Relaxed structures: R-3m KErTe2(10-11) on F-43m InP(110)

4 cells of KErTe2(10-11) on 6 of InP(110), with [01-1-1] along [1-10]; the film is strained by +3.5% and −2.3% in the plane and −0.4% along its normal. The learned potential PET-MAD placed the film on the substrate, for up to three pairs of terminations. DFT then relaxed up to 6 Å on each side of the interface, with the rest of the substrate held and the rest of the film rigid, and the same atoms of each slab alone.

The interface (20 Er, 66 In, 20 K, 66 P and 40 Te atoms), relaxed in r2SCAN+rVV10:
212
Lattice="-8.3241 0 0 -4.162 -17.658 0 0 0 56" pbc="T T F"
P -10.407 -13.423 7.36
P -6.245 -13.423 7.36
P -6.245 -7.537 7.36
P -2.083 -7.537 7.36
P -6.245 -1.651 7.36
P -2.083 -1.651 7.36
In -8.327 -12.19 8.021
In -4.165 -12.19 8.021
In -8.327 -6.304 8.021
In -4.165 -6.304 8.021
In -8.327 -0.418 8.021
In -4.165 -0.418 8.021
In -10.403 -14.728 9.58
In -6.24 -14.728 9.58
In -10.403 -8.842 9.58
In -6.24 -8.842 9.58
In -6.24 -2.956 9.58
In -2.079 -2.956 9.58
P -8.322 -16.192 9.68
P -4.16 -16.192 9.68
P -8.322 -10.306 9.68
P -4.16 -10.306 9.68
P -8.322 -4.42 9.68
P -4.16 -4.42 9.68
P -10.404 -13.275 11.714
P -6.242 -13.275 11.714
P -6.242 -7.389 11.714
P -2.08 -7.389 11.714
P -6.242 -1.503 11.714
P -2.08 -1.503 11.714
In -8.322 -11.793 11.774
In -4.16 -11.793 11.774
In -8.322 -5.907 11.774
In -4.16 -5.907 11.774
In -8.322 -0.021 11.774
In -4.16 -0.021 11.774
P -8.324 -16.186 13.82
P -4.162 -16.186 13.82
In -10.405 -14.715 13.82
In -6.243 -14.715 13.82
P -8.324 -10.3 13.82
P -4.162 -10.3 13.82
In -6.243 -8.829 13.82
In -2.081 -8.829 13.82
P -8.324 -4.415 13.82
P -4.162 -4.415 13.82
In -6.243 -2.943 13.82
In -2.081 -2.943 13.82
P -10.405 -13.243 15.901
P -6.243 -13.243 15.901
In -8.324 -11.772 15.901
In -4.162 -11.772 15.901
P -6.243 -7.357 15.901
P -2.081 -7.357 15.901
In -8.324 -5.886 15.901
In -4.162 -5.886 15.901
P -6.243 -1.472 15.901
P -2.081 -1.472 15.901
In -4.162 0 15.901
In 0 0 15.901
P -8.324 -16.186 17.982
P -4.162 -16.186 17.982
In -10.405 -14.715 17.982
In -6.243 -14.715 17.982
P -8.324 -10.3 17.982
P -4.162 -10.3 17.982
In -6.243 -8.829 17.982
In -2.081 -8.829 17.982
P -8.324 -4.415 17.982
P -4.162 -4.415 17.982
In -6.243 -2.943 17.982
In -2.081 -2.943 17.982
P -10.405 -13.243 20.063
P -6.243 -13.243 20.063
In -8.324 -11.772 20.063
In -4.162 -11.772 20.063
P -6.243 -7.357 20.063
P -2.081 -7.357 20.063
In -8.324 -5.886 20.063
In -4.162 -5.886 20.063
P -6.243 -1.472 20.063
P -2.081 -1.472 20.063
In -4.162 0 20.063
In 0 0 20.063
P -8.324 -16.186 22.144
P -4.162 -16.186 22.144
In -10.405 -14.715 22.144
In -6.243 -14.715 22.144
P -8.324 -10.3 22.144
P -4.162 -10.3 22.144
In -6.243 -8.829 22.144
In -2.081 -8.829 22.144
P -8.324 -4.415 22.144
P -4.162 -4.415 22.144
In -6.243 -2.943 22.144
In -2.081 -2.943 22.144
In -8.275 -0.048 24.134
In -8.304 -17.652 24.209
P -10.393 -13.205 24.19
In -4.166 -5.956 24.168
In -8.329 -5.929 24.186
P -6.21 -1.485 24.193
P -2.059 -1.469 24.222
P -6.242 -13.225 24.26
In -8.321 -11.713 24.313
In -4.154 -11.738 24.279
P -6.254 -7.408 24.283
P -2.072 -7.42 24.319
P -4.248 -4.296 26.099
P -8.27 -16.165 26.243
P -4.024 -16.196 26.151
P -8.349 -4.367 26.226
In -6.106 -14.797 26.299
In -10.313 -14.597 26.321
In -6.207 -8.961 26.348
In -2.137 -2.941 26.306
In -6.298 -2.817 26.364
P -4.146 -10.41 26.473
In -2.14 -8.866 26.474
P -8.294 -10.39 26.578
In -0.127 -0.42 27.761
In -8.556 -6.026 28.067
In -4.271 -0.167 28.134
In -4.25 -5.575 28.205
In -7.923 -12.504 28.338
P -6.279 -7.183 28.313
P -10.257 -13.336 28.453
P -2.175 -1.631 28.504
P -5.742 -13.771 28.56
P -6.387 -1.55 28.55
P -2.341 -7.181 28.713
In -3.966 -11.718 28.827
K -9.075 -9.527 29.782
K -11.264 -15.797 29.851
Te -4.726 -3.938 30.441
Te -5.972 -7.94 30.677
Te -8.224 -16.78 30.765
Te -7.394 -11.913 31.102
Er -6.181 -14.662 31.383
Er -2.62 -1.813 31.371
Er -3.424 -6.321 31.63
Er -4.746 -10.647 31.672
Te -4.665 -17.492 32.331
Te -3.632 -13.333 32.464
Te -1.284 -4.405 32.472
Te -2.398 -8.967 32.653
K -6.789 -2.729 32.958
K -10.041 -16.205 33.517
K -7.875 -7.26 33.452
K -9.103 -11.893 33.705
Te -4.902 -5.839 34.237
Te -3.899 -1.468 34.198
Te -7.117 -14.655 34.323
Te -6.043 -10.194 34.379
Er -5.813 -17.306 35.228
Er -4.806 -12.896 35.296
Er -3.733 -8.466 35.345
Er -2.649 -4.05 35.273
Te -11.824 -15.543 36.281
Te -10.783 -11.129 36.281
Te -9.743 -6.715 36.281
Te -8.702 -2.3 36.281
K -8.936 -14.004 37.175
K -7.895 -9.59 37.175
K -6.854 -5.175 37.175
K -5.814 -0.761 37.175
Te -7.085 -16.881 38.068
Te -6.044 -12.466 38.068
Te -5.003 -8.052 38.068
Te -3.963 -3.637 38.068
Er -4.748 -15.188 39.061
Er -3.708 -10.773 39.061
Er -2.667 -6.359 39.061
Er -1.627 -1.944 39.061
Te -10.735 -13.497 40.055
Te -9.695 -9.082 40.055
Te -8.654 -4.668 40.055
Te -7.614 -0.253 40.055
K -8.888 -16.372 40.949
K -7.847 -11.958 40.949
K -6.807 -7.543 40.949
K -5.766 -3.128 40.949
Te -5.996 -14.834 41.841
Te -4.956 -10.42 41.841
Te -3.915 -6.005 41.841
Te -2.875 -1.591 41.841
Er -4.701 -17.556 42.835
Er -3.66 -13.141 42.835
Er -2.62 -8.727 42.835
Er -1.579 -4.312 42.835
Te -10.611 -15.812 43.733
Te -9.578 -11.375 43.745
Te -8.53 -6.983 43.733
Te -7.496 -2.546 43.745
K -7.721 -14.255 44.861
K -6.708 -9.927 44.933
K -5.64 -5.426 44.861
K -4.627 -1.097 44.933
Te -5.868 -17.22 45.722
Te -4.78 -12.804 45.691
Te -3.787 -8.391 45.722
Te -2.699 -3.975 45.691
Er -11.699 -15.471 46.469
Er -10.633 -11.124 46.514
Er -9.618 -6.642 46.469
Er -8.552 -2.296 46.514
Te -9.66 -13.676 47.751
Te -8.74 -9.197 47.827
Te -7.579 -4.847 47.751
Te -6.659 -0.368 47.827
K -7.895 -16.468 48.545
K -5.814 -7.639 48.545

The strained slab of R-3m KErTe2(10-11) alone (20 Er, 20 K and 40 Te atoms), relaxed in r2SCAN+rVV10:
80
Lattice="-8.3241 0 0 -4.162 -17.658 0 0 0 32" pbc="T T F"
K -8.743 -9.528 6.52
K -6.662 -0.699 6.518
Te -7.916 -16.792 7.318
Te -5.836 -7.962 7.32
Te -6.978 -12.323 7.378
Te -4.896 -3.493 7.378
Er -6.035 -14.864 8.625
Er -3.954 -6.035 8.625
Er -4.977 -10.509 8.657
Er -2.895 -1.681 8.656
Te -4.569 -17.596 9.368
Te -3.576 -13.18 9.398
Te -2.488 -8.768 9.368
Te -1.495 -4.351 9.398
K -9.959 -16.045 10.139
K -7.878 -7.217 10.141
K -8.944 -11.725 10.225
K -6.863 -2.896 10.225
Te -7.072 -14.623 11.354
Te -6.037 -10.181 11.361
Te -4.991 -5.794 11.354
Te -3.956 -1.352 11.361
Er -5.715 -17.283 12.245
Er -4.686 -12.864 12.241
Er -3.634 -8.454 12.245
Er -2.605 -4.035 12.24
Te -11.741 -15.522 13.23
Te -10.7 -11.107 13.23
Te -9.66 -6.693 13.23
Te -8.619 -2.278 13.23
K -8.853 -13.983 14.124
K -7.812 -9.568 14.124
K -6.771 -5.154 14.124
K -5.731 -0.739 14.124
Te -7.001 -16.859 15.017
Te -5.961 -12.445 15.017
Te -4.92 -8.03 15.017
Te -3.88 -3.616 15.017
Er -4.665 -15.166 16.01
Er -3.625 -10.752 16.01
Er -2.584 -6.337 16.01
Er -1.544 -1.923 16.01
Te -10.652 -13.475 17.003
Te -9.612 -9.061 17.003
Te -8.571 -4.646 17.003
Te -7.531 -0.232 17.003
K -8.805 -16.351 17.897
K -7.764 -11.936 17.897
K -6.724 -7.521 17.897
K -5.683 -3.107 17.897
Te -5.913 -14.813 18.79
Te -4.873 -10.398 18.79
Te -3.832 -5.984 18.79
Te -2.792 -1.569 18.79
Er -4.618 -17.534 19.783
Er -3.577 -13.12 19.783
Er -2.537 -8.705 19.783
Er -1.496 -4.291 19.783
Te -10.528 -15.79 20.682
Te -9.494 -11.354 20.693
Te -8.447 -6.961 20.682
Te -7.413 -2.525 20.693
K -7.638 -14.234 21.81
K -5.557 -5.405 21.81
K -6.625 -9.905 21.882
K -4.544 -1.076 21.882
Te -4.697 -12.782 22.64
Te -2.616 -3.953 22.64
Te -5.785 -17.199 22.671
Te -3.704 -8.37 22.671
Er -11.616 -15.45 23.418
Er -9.535 -6.621 23.418
Er -10.55 -11.103 23.462
Er -8.469 -2.274 23.462
Te -9.577 -13.654 24.699
Te -7.496 -4.825 24.699
Te -8.657 -9.175 24.776
Te -6.576 -0.346 24.776
K -7.812 -16.446 25.494
K -5.731 -7.617 25.494
